Relaxed structures from a DFT study of a vacancy of Sn in free-standing monolayer SnO

They can include metastable forms and reference structures, such as a clean host or a free molecule. Learned potentials proposed many of the starting structures, and made any amorphous part.

A slab (O50Sn49, charge -1, net moment 1 μB), relaxed in r2SCAN+rVV10:
99
Lattice="18.7767 0 0 0 18.7767 0 0 0 18" pbc="T T F"
Sn 16.738 16.741 7.668
Sn 16.921 1.81 7.82
Sn 9.478 1.964 7.833
Sn 13.302 1.965 7.799
Sn 9.344 5.584 7.824
Sn 13.22 5.763 7.79
Sn 9.263 9.235 7.799
Sn 13.085 9.348 7.818
Sn 5.62 9.36 7.816
Sn 1.96 9.519 7.821
Sn 16.997 9.493 7.847
Sn 12.972 12.995 7.808
Sn 9.378 13.102 7.824
Sn 16.846 13.124 7.813
Sn 5.809 13.206 7.786
Sn 1.952 13.272 7.791
Sn 1.835 16.858 7.778
Sn 13.117 16.885 7.822
Sn 5.538 1.863 7.929
Sn 5.487 5.507 7.891
Sn 1.869 5.595 7.907
Sn 16.998 5.76 7.855
Sn 5.758 16.98 7.863
Sn 9.483 17.034 7.866
Sn 1.681 1.677 8.334
O 18.661 16.518 8.516
O 16.563 18.642 8.567
O 13.237 0.077 8.919
O 7.529 1.948 8.922
O 13.262 3.911 8.928
O 11.295 5.684 8.897
O 15.093 5.84 8.945
O 1.949 7.594 8.916
O 11.124 9.244 8.919
O 15.054 9.433 8.9
O 9.285 11.117 8.891
O 5.739 11.297 8.909
O 14.848 12.983 8.884
O 0.037 13.223 8.896
O 3.935 13.234 8.884
O 12.965 14.885 8.875
O 5.867 15.068 8.947
O 9.445 15.089 8.904
O 11.417 2.011 8.951
O 16.906 3.955 9.008
O 7.392 5.512 8.963
O 5.52 7.422 8.957
O 9.263 7.373 9.05
O 7.416 9.256 9.046
O 0.136 9.544 9.012
O 3.813 9.477 9.043
O 1.999 11.429 8.987
O 3.953 16.848 9.008
O 5.664 0.075 9.125
O 9.511 0.168 9.051
O 18.607 1.928 9.15
O 15.111 2.01 9.055
O 1.805 3.662 9.123
O 9.436 3.792 9.077
O 0.093 5.714 9.112
O 13.146 7.582 9.085
O 17.04 7.656 9.051
O 12.987 11.117 9.062
O 16.935 11.323 9.085
O 11.121 13.012 9.097
O 7.633 13.146 9.1
O 16.699 14.858 9.06
O 2.009 15.056 9.055
O 14.841 16.724 9.073
O 11.321 16.988 9.095
O 7.641 17.054 9.069
O 1.948 18.567 9.069
O 3.619 1.801 9.192
O 5.507 3.664 9.161
O 3.651 5.563 9.163
Sn 18.711 15.112 10.047
Sn 11.39 3.844 10.131
Sn 3.868 11.398 10.124
Sn 14.857 14.876 10.147
Sn 3.892 15.034 10.142
Sn 15.124 18.717 10.071
Sn 7.599 0.125 10.209
Sn 11.423 0.131 10.17
Sn 7.502 3.721 10.198
Sn 15.084 3.884 10.152
Sn 7.395 7.391 10.177
Sn 11.215 7.465 10.163
Sn 0.116 7.641 10.19
Sn 3.724 7.552 10.188
Sn 15.082 7.62 10.167
Sn 11.116 11.109 10.166
Sn 7.516 11.209 10.162
Sn 14.965 11.237 10.151
Sn 0.09 11.427 10.162
Sn 11.238 15 10.161
Sn 7.637 15.084 10.177
Sn 3.746 18.609 10.25
Sn 3.665 3.705 10.332
Sn 18.656 3.782 10.252

A slab (O50Sn49, charge -1, net moment 1 μB), relaxed in r2SCAN+rVV10:
99
Lattice="18.7767 0 0 0 18.7767 0 0 0 18" pbc="T T F"
Sn 16.832 16.755 7.649
Sn 1.985 13.149 7.719
Sn 5.886 13.127 7.732
Sn 12.893 13.124 7.732
Sn 16.796 13.148 7.718
Sn 1.946 16.756 7.652
Sn 5.373 1.926 7.835
Sn 9.391 1.949 7.779
Sn 13.409 1.925 7.827
Sn 9.39 5.484 7.78
Sn 5.471 5.577 7.815
Sn 13.307 5.583 7.811
Sn 9.388 9.179 7.778
Sn 5.748 9.328 7.764
Sn 13.03 9.33 7.764
Sn 1.939 9.541 7.751
Sn 16.842 9.54 7.752
Sn 9.389 13.169 7.788
Sn 5.662 16.972 7.793
Sn 13.118 16.97 7.789
Sn 9.39 17.134 7.825
Sn 1.787 5.739 7.861
Sn 16.992 5.742 7.861
Sn 1.57 1.738 8.194
Sn 17.207 1.738 8.175
O 0.001 16.418 8.403
O 7.379 1.969 8.814
O 11.402 1.969 8.811
O 0.003 9.607 8.83
O 9.388 11.131 8.782
O 4.006 13.089 8.788
O 14.774 13.087 8.786
O 0.003 13.152 8.767
O 5.86 15.014 8.84
O 12.919 15.011 8.838
O 2.008 18.559 8.77
O 16.768 18.56 8.76
O 7.406 5.493 8.861
O 11.373 5.496 8.86
O 3.881 9.482 8.886
O 14.9 9.483 8.884
O 5.883 11.22 8.887
O 12.896 11.219 8.891
O 9.389 15.215 8.861
O 5.481 0.12 9
O 13.3 0.117 8.993
O 1.712 3.858 9.005
O 17.063 3.864 9.004
O 9.388 7.25 9.008
O 5.6 7.451 8.953
O 13.177 7.455 8.954
O 1.892 7.736 8.96
O 16.889 7.737 8.963
O 7.588 9.192 9.007
O 11.187 9.193 9.006
O 1.989 11.365 9.005
O 16.794 11.365 9.006
O 2.062 14.887 8.98
O 16.719 14.884 8.98
O 3.915 16.765 9.015
O 14.866 16.762 9.011
O 7.502 17.119 9
O 11.278 17.118 8.998
O 9.391 0.224 9.075
O 3.47 1.921 9.127
O 15.308 1.923 9.117
O 5.407 3.746 9.063
O 9.391 3.715 9.07
O 13.372 3.748 9.052
O 3.615 5.707 9.055
O 15.161 5.712 9.052
O 0.003 5.893 9.096
O 7.694 13.149 9.102
O 11.083 13.148 9.102
O 18.773 1.883 9.564
Sn 0 15.032 9.946
Sn 7.418 0.182 10.135
Sn 11.366 0.181 10.132
Sn 7.406 3.716 10.116
Sn 11.378 3.716 10.112
Sn 7.487 7.333 10.128
Sn 11.291 7.334 10.128
Sn 3.742 7.624 10.132
Sn 15.037 7.626 10.132
Sn 0.003 7.787 10.132
Sn 7.639 11.176 10.118
Sn 11.137 11.176 10.118
Sn 3.929 11.319 10.06
Sn 14.852 11.319 10.06
Sn 0.002 11.412 10.067
Sn 3.921 14.917 10.077
Sn 14.858 14.917 10.075
Sn 7.588 15.125 10.118
Sn 11.192 15.124 10.117
Sn 3.613 18.641 10.137
Sn 15.17 18.643 10.13
Sn 3.563 3.809 10.226
Sn 15.215 3.808 10.219
Sn 18.773 3.896 10.351

A slab (O50Sn49, charge -1, net moment 1 μB), relaxed in HSE06:
99
Lattice="18.8887 0 0 0 18.8887 0 0 0 18" pbc="T T F"
Sn 16.821 16.81 7.695
Sn 17 1.781 7.819
Sn 13.395 1.98 7.82
Sn 9.391 5.586 7.835
Sn 13.304 5.802 7.809
Sn 9.295 9.266 7.808
Sn 5.655 9.409 7.822
Sn 13.135 9.386 7.843
Sn 1.991 9.587 7.837
Sn 13.021 13.051 7.841
Sn 9.428 13.176 7.841
Sn 16.92 13.167 7.843
Sn 1.972 13.339 7.806
Sn 5.86 13.3 7.795
Sn 1.798 16.925 7.782
Sn 5.563 1.859 7.928
Sn 9.545 1.976 7.852
Sn 5.501 5.511 7.89
Sn 1.874 5.64 7.906
Sn 17.104 5.821 7.874
Sn 17.096 9.55 7.875
Sn 13.191 16.97 7.852
Sn 5.793 17.083 7.869
Sn 9.549 17.151 7.887
Sn 1.676 1.677 8.331
O 18.743 16.579 8.542
O 16.629 18.728 8.559
O 13.327 0.076 8.927
O 7.565 1.951 8.907
O 13.366 3.946 8.935
O 11.358 5.701 8.894
O 15.189 5.907 8.946
O 5.542 7.438 8.935
O 1.976 7.654 8.91
O 11.15 9.269 8.928
O 15.126 9.48 8.904
O 9.318 11.165 8.877
O 5.79 11.37 8.892
O 14.9 13.025 8.906
O 0.032 13.272 8.889
O 3.983 13.327 8.88
O 13.02 14.952 8.892
O 5.926 15.173 8.946
O 9.505 15.194 8.906
O 11.51 2.034 8.957
O 17.011 4.014 9.004
O 7.412 5.505 8.95
O 9.29 7.378 9.042
O 0.156 9.618 9.01
O 2.039 11.507 9.005
O 3.974 16.936 8.989
O 1.951 18.666 9.019
O 5.681 0.076 9.127
O 9.585 0.188 9.071
O 18.707 1.94 9.111
O 15.218 2.023 9.072
O 1.796 3.667 9.084
O 9.492 3.798 9.096
O 0.111 5.766 9.12
O 13.203 7.622 9.107
O 17.157 7.723 9.08
O 7.445 9.286 9.053
O 3.858 9.538 9.05
O 13.024 11.151 9.082
O 17.021 11.375 9.118
O 11.159 13.073 9.122
O 7.689 13.232 9.114
O 16.775 14.897 9.085
O 2.011 15.127 9.063
O 14.916 16.794 9.099
O 11.395 17.097 9.114
O 7.696 17.181 9.065
O 3.605 1.794 9.17
O 5.511 3.657 9.155
O 3.654 5.579 9.155
Sn 18.806 15.151 10.05
Sn 11.47 3.867 10.127
Sn 15.194 3.912 10.145
Sn 7.556 11.27 10.148
Sn 3.918 11.473 10.114
Sn 3.912 15.13 10.128
Sn 15.203 18.811 10.072
Sn 7.635 0.133 10.199
Sn 11.501 0.139 10.172
Sn 7.526 3.723 10.184
Sn 18.766 3.798 10.223
Sn 7.42 7.404 10.157
Sn 11.256 7.486 10.157
Sn 3.753 7.584 10.17
Sn 0.136 7.696 10.187
Sn 15.162 7.671 10.17
Sn 11.145 11.15 10.166
Sn 15.027 11.277 10.159
Sn 0.098 11.486 10.161
Sn 14.926 14.938 10.159
Sn 11.29 15.085 10.164
Sn 7.689 15.185 10.169
Sn 3.742 18.706 10.22
Sn 3.657 3.704 10.305

A slab (O50Sn49, charge -1, net moment 1 μB), relaxed in HSE06:
99
Lattice="18.8887 0 0 0 18.8887 0 0 0 18" pbc="T T F"
Sn 16.948 16.872 7.718
Sn 17.102 1.894 7.785
Sn 13.451 1.955 7.827
Sn 9.342 5.447 7.836
Sn 13.16 5.666 7.8
Sn 1.999 5.791 7.846
Sn 17.065 5.858 7.847
Sn 13.004 9.325 7.825
Sn 9.369 9.351 7.802
Sn 16.951 9.443 7.829
Sn 5.853 9.486 7.778
Sn 2.024 9.566 7.786
Sn 16.85 13.05 7.807
Sn 13.068 13.147 7.82
Sn 1.913 13.154 7.766
Sn 5.863 13.335 7.781
Sn 9.523 13.345 7.831
Sn 1.758 16.842 7.773
Sn 13.377 17.072 7.842
Sn 9.455 1.811 7.866
Sn 5.62 5.546 7.867
Sn 5.594 16.994 7.862
Sn 9.548 17.187 7.87
Sn 5.444 1.779 7.954
Sn 1.755 1.809 8.264
O 16.762 18.848 8.486
O 18.772 16.6 8.749
O 0.065 9.53 8.846
O 9.432 11.346 8.818
O 18.833 13.045 8.813
O 3.949 13.205 8.816
O 1.973 18.74 8.786
O 7.402 1.774 8.927
O 11.475 1.885 8.87
O 15.068 5.838 8.856
O 9.304 7.346 8.895
O 5.757 7.517 8.873
O 14.942 9.356 8.878
O 4.026 9.574 8.909
O 5.932 11.442 8.88
O 13.178 15.096 8.868
O 7.573 17.136 8.931
O 13.499 0.128 9.013
O 15.348 2.124 9.026
O 1.93 3.843 8.967
O 13.296 3.834 8.988
O 7.462 5.437 9.037
O 11.226 5.512 8.954
O 0.193 5.894 8.99
O 13.021 7.488 9.048
O 2.077 7.766 8.975
O 12.968 11.172 8.962
O 14.87 13.009 8.963
O 7.751 13.389 9.048
O 16.818 14.794 9.008
O 1.89 14.884 9.015
O 5.782 15.15 9.029
O 9.577 15.341 8.981
O 3.706 16.791 8.991
O 11.516 17.2 8.993
O 18.818 2.109 9.086
O 9.391 3.577 9.099
O 5.499 3.655 9.086
O 17.078 4.179 9.106
O 3.804 5.732 9.104
O 17.037 7.665 9.111
O 11.1 9.295 9.059
O 7.621 9.403 9.101
O 16.87 11.219 9.085
O 2.023 11.356 9.053
O 11.273 13.254 9.125
O 15.15 16.87 9.104
O 5.462 18.809 9.121
O 9.504 0.089 9.182
O 3.57 1.841 9.302
Sn 18.787 14.968 10.048
Sn 15.4 0.009 10.068
Sn 11.39 3.69 10.133
Sn 15.203 3.948 10.147
Sn 7.532 7.442 10.138
Sn 15.016 7.573 10.133
Sn 0.123 7.728 10.136
Sn 3.919 7.687 10.123
Sn 14.921 11.201 10.13
Sn 0.007 11.326 10.105
Sn 3.976 11.417 10.073
Sn 7.677 11.403 10.125
Sn 3.771 14.982 10.123
Sn 15.028 14.973 10.145
Sn 11.416 15.232 10.148
Sn 11.548 0.115 10.168
Sn 7.464 3.602 10.194
Sn 0.003 3.97 10.182
Sn 11.156 7.401 10.153
Sn 11.184 11.265 10.153
Sn 7.655 15.259 10.155
Sn 3.568 18.646 10.201
Sn 7.498 18.885 10.193
Sn 3.7 3.824 10.282

A slab (O50Sn49, charge -2), relaxed in r2SCAN+rVV10:
99
Lattice="18.7767 0 0 0 18.7767 0 0 0 18" pbc="T T F"
Sn 1.955 1.787 7.772
Sn 16.835 1.785 7.773
Sn 9.39 5.857 7.849
Sn 9.394 9.392 7.844
Sn 9.392 12.92 7.843
Sn 1.95 16.993 7.777
Sn 16.836 16.997 7.777
Sn 5.801 1.929 7.856
Sn 12.975 1.929 7.857
Sn 9.386 1.973 7.885
Sn 1.843 5.426 7.889
Sn 16.936 5.42 7.89
Sn 5.59 5.733 7.854
Sn 13.19 5.724 7.856
Sn 1.723 9.382 7.914
Sn 5.428 9.389 7.876
Sn 13.355 9.385 7.877
Sn 17.048 9.381 7.915
Sn 5.578 13.043 7.853
Sn 13.203 13.05 7.852
Sn 1.836 13.346 7.892
Sn 16.939 13.35 7.892
Sn 5.793 16.841 7.854
Sn 9.387 16.794 7.881
Sn 12.983 16.846 7.852
O 0.007 2.033 8.546
O 0.005 16.752 8.56
O 2.181 0.003 8.9
O 16.608 0.004 8.905
O 9.387 3.989 8.949
O 7.39 9.393 8.881
O 11.398 9.391 8.886
O 5.887 18.772 8.908
O 9.386 18.77 8.92
O 12.886 18.773 8.91
O 4.056 1.905 9.049
O 14.724 1.901 9.044
O 5.766 3.898 8.98
O 13.012 3.892 8.987
O 3.73 5.609 9.026
O 15.051 5.598 9.028
O 7.501 5.867 8.985
O 11.278 5.862 8.985
O 1.753 7.381 8.966
O 17.021 7.377 8.964
O 1.749 11.385 8.963
O 17.023 11.386 8.961
O 7.494 12.91 8.971
O 11.289 12.914 8.972
O 3.719 13.165 9.031
O 15.059 13.173 9.034
O 9.389 14.779 8.951
O 5.755 14.876 8.983
O 13.024 14.884 8.983
O 4.046 16.87 9.047
O 14.734 16.878 9.039
O 2.026 3.59 9.097
O 16.758 3.582 9.099
O 0.001 5.358 9.099
O 5.474 7.585 9.098
O 13.308 7.576 9.095
O 3.518 9.385 9.099
O 15.258 9.382 9.107
O 5.467 11.193 9.098
O 13.316 11.197 9.091
O -0.002 13.411 9.106
O 2.018 15.185 9.098
O 16.761 15.192 9.096
O 7.628 1.996 9.159
O 11.144 1.996 9.158
O 9.392 7.686 9.151
O 9.394 11.1 9.152
O 7.625 16.768 9.152
O 11.148 16.771 9.15
O 18.774 9.381 9.253
Sn 3.878 0 10.127
Sn 14.904 0.001 10.125
Sn 0.005 3.399 10.119
Sn 0.002 15.375 10.123
Sn 3.864 3.705 10.203
Sn 14.918 3.696 10.204
Sn 7.558 3.936 10.184
Sn 11.217 3.934 10.186
Sn -0.001 7.328 10.228
Sn 3.596 7.459 10.209
Sn 15.183 7.452 10.211
Sn 7.433 7.637 10.199
Sn 11.35 7.632 10.199
Sn 7.431 11.148 10.195
Sn 11.355 11.15 10.195
Sn 3.59 11.312 10.21
Sn 15.186 11.316 10.211
Sn 18.774 11.435 10.228
Sn 7.554 14.833 10.179
Sn 11.225 14.837 10.179
Sn 3.855 15.071 10.205
Sn 14.924 15.081 10.203
Sn 7.591 18.77 10.199
Sn 11.182 18.77 10.198

A slab (O50Sn49, charge -2), relaxed in r2SCAN+rVV10:
99
Lattice="18.7767 0 0 0 18.7767 0 0 0 18" pbc="T T F"
Sn 1.784 1.949 7.773
Sn 16.992 1.949 7.771
Sn 1.934 5.8 7.849
Sn 16.843 5.802 7.849
Sn 5.864 9.387 7.843
Sn 9.389 9.389 7.846
Sn 12.913 9.389 7.844
Sn 1.935 12.974 7.848
Sn 16.846 12.973 7.848
Sn 1.784 16.83 7.773
Sn 16.995 16.828 7.771
Sn 9.39 1.723 7.916
Sn 5.425 1.838 7.892
Sn 13.354 1.837 7.891
Sn 9.39 5.42 7.879
Sn 5.734 5.579 7.852
Sn 13.045 5.58 7.853
Sn 1.983 9.386 7.877
Sn 16.796 9.387 7.877
Sn 5.731 13.196 7.852
Sn 13.046 13.196 7.852
Sn 9.388 13.357 7.878
Sn 5.423 16.939 7.892
Sn 13.355 16.937 7.891
Sn 9.389 17.051 7.916
O 16.751 0 8.548
O 2.026 0.001 8.551
O -0.001 2.178 8.9
O 0 5.893 8.9
O 9.39 7.381 8.881
O 0.001 9.387 8.909
O 4 9.386 8.945
O 14.778 9.389 8.944
O 9.388 11.397 8.882
O 0.002 12.881 8.9
O 0.001 16.6 8.902
O 7.385 1.75 8.963
O 11.395 1.749 8.963
O 5.605 3.721 9.03
O 13.174 3.721 9.028
O 1.903 4.054 9.039
O 16.872 4.054 9.038
O 3.899 5.761 8.977
O 14.878 5.762 8.98
O 5.871 7.493 8.974
O 12.907 7.496 8.974
O 5.87 11.281 8.973
O 12.908 11.283 8.975
O 3.898 13.014 8.979
O 14.881 13.014 8.977
O 1.904 14.723 9.036
O 16.876 14.721 9.036
O 5.602 15.056 9.029
O 13.175 15.054 9.03
O 7.383 17.025 8.962
O 11.394 17.024 8.961
O 5.358 0 9.105
O 3.584 2.021 9.097
O 15.194 2.019 9.098
O 9.39 3.513 9.107
O 7.584 5.463 9.097
O 11.196 5.464 9.099
O 7.58 13.313 9.097
O 11.196 13.313 9.096
O 9.388 15.262 9.108
O 3.582 16.758 9.099
O 15.196 16.755 9.097
O 13.421 18.775 9.105
O 2.005 7.629 9.152
O 16.772 7.631 9.152
O 7.685 9.388 9.156
O 11.092 9.39 9.156
O 2.006 11.144 9.151
O 16.774 11.144 9.151
O 9.389 -0.002 9.257
Sn 3.395 0.001 10.121
Sn 15.383 -0.001 10.119
Sn -0.001 3.882 10.12
Sn 0.001 14.894 10.119
Sn 7.334 -0.001 10.229
Sn 7.459 3.589 10.211
Sn 11.321 3.588 10.212
Sn 3.7 3.86 10.201
Sn 15.077 3.859 10.201
Sn 7.634 7.425 10.197
Sn 11.145 7.426 10.197
Sn 0 7.594 10.192
Sn 3.943 7.556 10.177
Sn 14.835 7.558 10.178
Sn 0.002 11.18 10.191
Sn 3.943 11.218 10.177
Sn 14.836 11.219 10.177
Sn 7.632 11.351 10.197
Sn 11.145 11.352 10.197
Sn 3.698 14.917 10.201
Sn 15.08 14.915 10.2
Sn 7.456 15.187 10.211
Sn 11.32 15.186 10.211
Sn 11.445 18.774 10.229

A slab (O50Sn49, charge +2), relaxed in HSE06:
99
Lattice="18.8887 0 0 0 18.8887 0 0 0 18" pbc="T T F"
Sn 9.564 16.921 7.414
Sn 9.297 1.902 7.47
Sn 9.635 13.019 7.477
Sn 13.312 12.965 7.459
Sn 13.241 16.991 7.531
Sn 13.149 2.074 7.552
Sn 5.647 5.796 7.563
Sn 9.271 5.877 7.566
Sn 1.75 9.408 7.621
Sn 9.414 9.494 7.574
Sn 5.499 9.63 7.574
Sn 5.667 13.261 7.564
Sn 17.054 13.322 7.627
Sn 5.531 16.844 7.648
Sn 1.938 5.513 7.75
Sn 13.217 5.726 7.725
Sn 13.394 9.246 7.66
Sn 17.191 9.314 7.711
Sn 1.745 13.313 7.718
Sn 1.989 1.724 7.785
Sn 16.89 17.125 7.818
Sn 5.59 1.806 7.947
Sn 17.19 5.322 8.088
O 13.226 14.983 8.413
O 0.054 2.118 8.539
O 15.198 2.481 8.472
O 7.631 13.115 8.465
O 9.675 14.927 8.545
O 9.485 18.83 8.515
O 9.237 3.902 8.58
O 11.42 9.322 8.63
O 1.677 11.407 8.623
O 3.513 16.414 8.569
O 7.76 16.833 8.611
O 11.122 2.008 8.666
O 5.725 3.883 8.684
O 11.195 5.837 8.671
O 5.566 7.742 8.686
O 7.383 9.677 8.672
O 17.186 11.412 8.723
O 11.535 12.978 8.722
O 15.13 13.086 8.668
O 16.685 15.222 8.732
O 18.819 16.795 8.743
O 11.457 17.035 8.687
O 13.239 0.344 8.806
O 7.515 1.723 8.794
Sn 17.031 1.9 8.835
O 3.806 5.753 8.761
O 1.804 7.477 8.755
O 9.283 7.756 8.841
O 3.583 9.528 8.763
O 13.418 11.072 8.775
O 5.402 11.563 8.849
O 5.765 15.01 8.806
O 2.358 3.433 8.924
O 13.016 3.879 8.858
O 7.45 5.862 8.862
O 17.273 7.264 8.873
O 15.432 9.289 8.899
O 9.534 11.254 8.853
O 13.381 7.48 9.023
O 0.045 13.582 9.005
O 15.244 5.513 9.063
O 0.009 9.394 9.059
O 3.322 13.439 9.089
O 14.779 17.016 9.057
Sn 1.799 17.194 9.124
O 5.622 18.426 9.082
O 16.628 0.042 9.24
O 0.289 5.308 9.214
O 2.335 0.176 9.32
Sn 11.249 0.091 9.8
O 4.608 1.881 9.817
Sn 7.749 15.004 9.765
Sn 11.455 14.985 9.755
O 17.16 3.536 9.947
Sn 7.532 3.903 9.906
Sn 11.069 3.851 9.851
Sn 3.741 7.634 9.914
Sn 7.4 7.775 9.941
Sn 11.474 11.173 9.922
Sn 15.258 11.268 9.928
Sn 7.552 11.427 9.884
Sn 14.9 14.957 9.882
Sn 7.726 18.658 9.867
Sn 11.245 7.605 9.957
Sn 3.583 11.416 9.988
Sn 18.884 11.371 10.026
Sn 0.142 7.477 10.145
Sn 15.279 7.48 10.126
Sn 14.806 3.801 10.205
Sn 4.065 3.923 10.178
Sn 14.711 18.704 10.248
Sn 3.891 15.054 10.283
Sn 0.476 3.573 10.353
Sn 18.537 15.162 10.362
O 1.727 15.777 10.477
Sn 4.219 0.065 10.586

A slab (O50Sn49, charge +2), relaxed in HSE06:
99
Lattice="18.8887 0 0 0 18.8887 0 0 0 18" pbc="T T F"
Sn 9.573 1.969 7.412
Sn 13.262 1.881 7.542
Sn 5.671 5.601 7.538
Sn 9.647 5.838 7.476
Sn 13.328 5.913 7.477
Sn 5.505 9.23 7.549
Sn 5.656 13.1 7.549
Sn 13.124 16.816 7.524
Sn 9.284 17.003 7.461
Sn 5.498 2.038 7.639
Sn 17.044 5.576 7.626
Sn 9.401 9.36 7.559
Sn 1.754 9.465 7.6
Sn 9.255 13.009 7.553
Sn 1.721 5.576 7.716
Sn 13.373 9.63 7.654
Sn 17.186 9.595 7.718
Sn 13.188 13.138 7.695
Sn 1.969 13.348 7.71
Sn 16.871 1.743 7.818
Sn 1.99 17.174 7.762
Sn 5.582 17.095 7.949
Sn 17.185 13.562 8.079
O 13.253 3.891 8.429
O 7.63 5.734 8.443
O 15.187 16.371 8.417
O 9.491 0.072 8.519
O 0.049 16.75 8.496
O 7.746 2.055 8.58
O 3.483 2.471 8.562
O 9.688 3.941 8.563
O 1.66 7.482 8.621
O 11.393 9.537 8.617
O 5.576 11.133 8.643
O 9.219 15 8.56
O 11.112 16.885 8.649
O 11.479 1.845 8.693
O 16.67 3.66 8.701
O 15.14 5.809 8.701
O 11.55 5.892 8.728
O 17.178 7.509 8.71
O 7.374 9.176 8.668
O 3.6 9.332 8.732
O 1.839 11.389 8.714
O 11.159 13.048 8.669
O 5.73 15.016 8.675
O 18.793 2.077 8.756
O 5.739 3.867 8.797
O 5.402 7.286 8.829
O 9.525 7.597 8.846
O 13.419 7.817 8.787
O 9.26 11.111 8.805
O 3.823 13.137 8.752
O 12.988 15.001 8.821
Sn 17.023 16.937 8.784
O 7.508 17.194 8.785
O 13.246 18.527 8.799
O 15.421 9.623 8.898
O 17.271 11.651 8.933
O 7.447 13.027 8.865
O 2.37 15.475 8.908
O 0.015 5.309 8.998
O 13.331 11.389 9.009
O 15.183 13.345 8.99
O 5.603 0.474 9.086
Sn 1.776 1.684 9.128
O 14.806 1.842 9.072
O 3.287 5.442 9.091
O 0.014 9.514 9.05
O 0.355 13.559 9.17
O 16.623 18.785 9.235
O 2.32 18.703 9.315
Sn 7.732 3.866 9.754
Sn 11.471 3.884 9.767
Sn 11.049 15.037 9.83
O 17.162 15.247 9.831
O 4.619 17.012 9.828
Sn 11.255 18.792 9.798
Sn 7.718 0.245 9.858
Sn 14.917 3.917 9.892
Sn 7.542 7.424 9.871
Sn 15.258 7.638 9.936
Sn 11.463 7.701 9.921
Sn 7.393 11.093 9.919
Sn 3.758 11.235 9.883
Sn 11.219 11.267 9.94
Sn 7.529 14.985 9.9
Sn 3.587 7.457 9.974
Sn 18.873 7.541 10.02
Sn 0.179 11.428 10.137
Sn 15.248 11.42 10.118
Sn 14.772 15.059 10.142
Sn 14.723 0.143 10.25
Sn 4.069 14.969 10.168
Sn 3.87 3.829 10.276
Sn 0.506 15.301 10.295
Sn 18.516 3.724 10.355
O 1.702 3.108 10.475
Sn 4.204 18.826 10.588

A slab (O50Sn49, charge +1, net moment 1 μB), relaxed in HSE06:
99
Lattice="18.8887 0 0 0 18.8887 0 0 0 18" pbc="T T F"
Sn 12.988 5.64 7.415
Sn 16.822 5.777 7.416
Sn 1.945 9.308 7.427
Sn 1.952 12.966 7.434
Sn 16.972 1.955 7.512
Sn 5.92 9.345 7.525
Sn 16.766 9.407 7.473
Sn 5.675 13.154 7.45
Sn 16.934 13.197 7.523
Sn 9.422 1.669 7.626
Sn 13.288 1.691 7.578
Sn 9.533 5.577 7.598
Sn 1.91 5.739 7.566
Sn 9.555 9.589 7.596
Sn 13.072 9.597 7.557
Sn 9.411 13.399 7.58
Sn 5.371 17.06 7.56
Sn 9.283 17.056 7.577
Sn 5.564 1.976 7.699
Sn 5.891 5.66 7.656
Sn 13.351 13.49 7.794
Sn 13.312 16.917 7.83
Sn 1.733 17.104 7.806
Sn 1.861 2.128 7.984
O 17.653 15.162 8.233
O 18.784 9.337 8.433
O 2.11 0.203 8.534
O 13.113 3.64 8.508
O 14.83 5.722 8.511
O 18.764 5.791 8.542
O 12.952 7.591 8.481
O 3.949 9.294 8.513
O 18.853 12.861 8.511
O 16.712 18.792 8.476
O 18.807 2.251 8.611
O 16.798 3.963 8.607
O 9.609 7.593 8.584
O 5.81 11.225 8.615
O 3.853 12.989 8.621
O 5.482 15.108 8.575
O 11.354 16.996 8.621
O 7.288 17.078 8.619
O 11.45 1.54 8.719
O 9.545 3.49 8.736
O 3.909 5.76 8.65
O 16.76 7.573 8.707
O 1.955 11.092 8.66
O 16.822 11.177 8.698
O 7.467 13.328 8.699
O 11.335 13.532 8.742
O 1.908 14.745 8.684
O 5.381 0.052 8.787
O 7.468 1.766 8.755
O 15.123 1.938 8.78
O 5.954 7.517 8.824
O 1.903 7.558 8.758
O 14.835 9.442 8.752
O 7.785 9.492 8.82
O 9.48 11.583 8.753
O 13.265 11.638 8.811
O 9.28 15.283 8.809
Sn 17.37 17.005 8.844
O 5.8 3.865 8.911
O 11.293 5.537 8.872
O 7.836 5.587 8.894
O 11.346 9.687 8.889
O 3.547 16.92 8.925
O 9.354 18.757 8.946
O 3.726 2.206 8.967
O 1.859 4.026 8.955
O 15.353 13.45 9.041
O 13.508 18.618 9.034
O 13.334 15.278 9.246
O 0.343 16.941 9.454
Sn 18.842 11.094 9.731
Sn 14.962 3.892 9.763
Sn 18.661 4.004 9.84
Sn 14.851 7.53 9.785
Sn 3.891 7.59 9.847
Sn 18.769 7.591 9.768
Sn 3.882 11.151 9.768
Sn 7.32 15.185 9.84
Sn 11.396 3.596 9.872
Sn 11.332 7.568 9.879
Sn 7.585 11.418 9.89
Sn 0.191 14.648 9.855
Sn 3.732 14.906 9.854
O 15.764 16.69 9.919
Sn 7.352 18.83 9.943
Sn 3.617 0.012 10.003
Sn 7.695 3.677 9.987
Sn 3.864 4.05 10.048
Sn 7.806 7.575 9.95
Sn 15.102 11.307 9.972
Sn 11.331 11.572 9.96
Sn 11.161 15.248 10.011
Sn 11.314 18.748 9.997
Sn 15.248 0.195 10.125
Sn 14.937 14.884 10.585
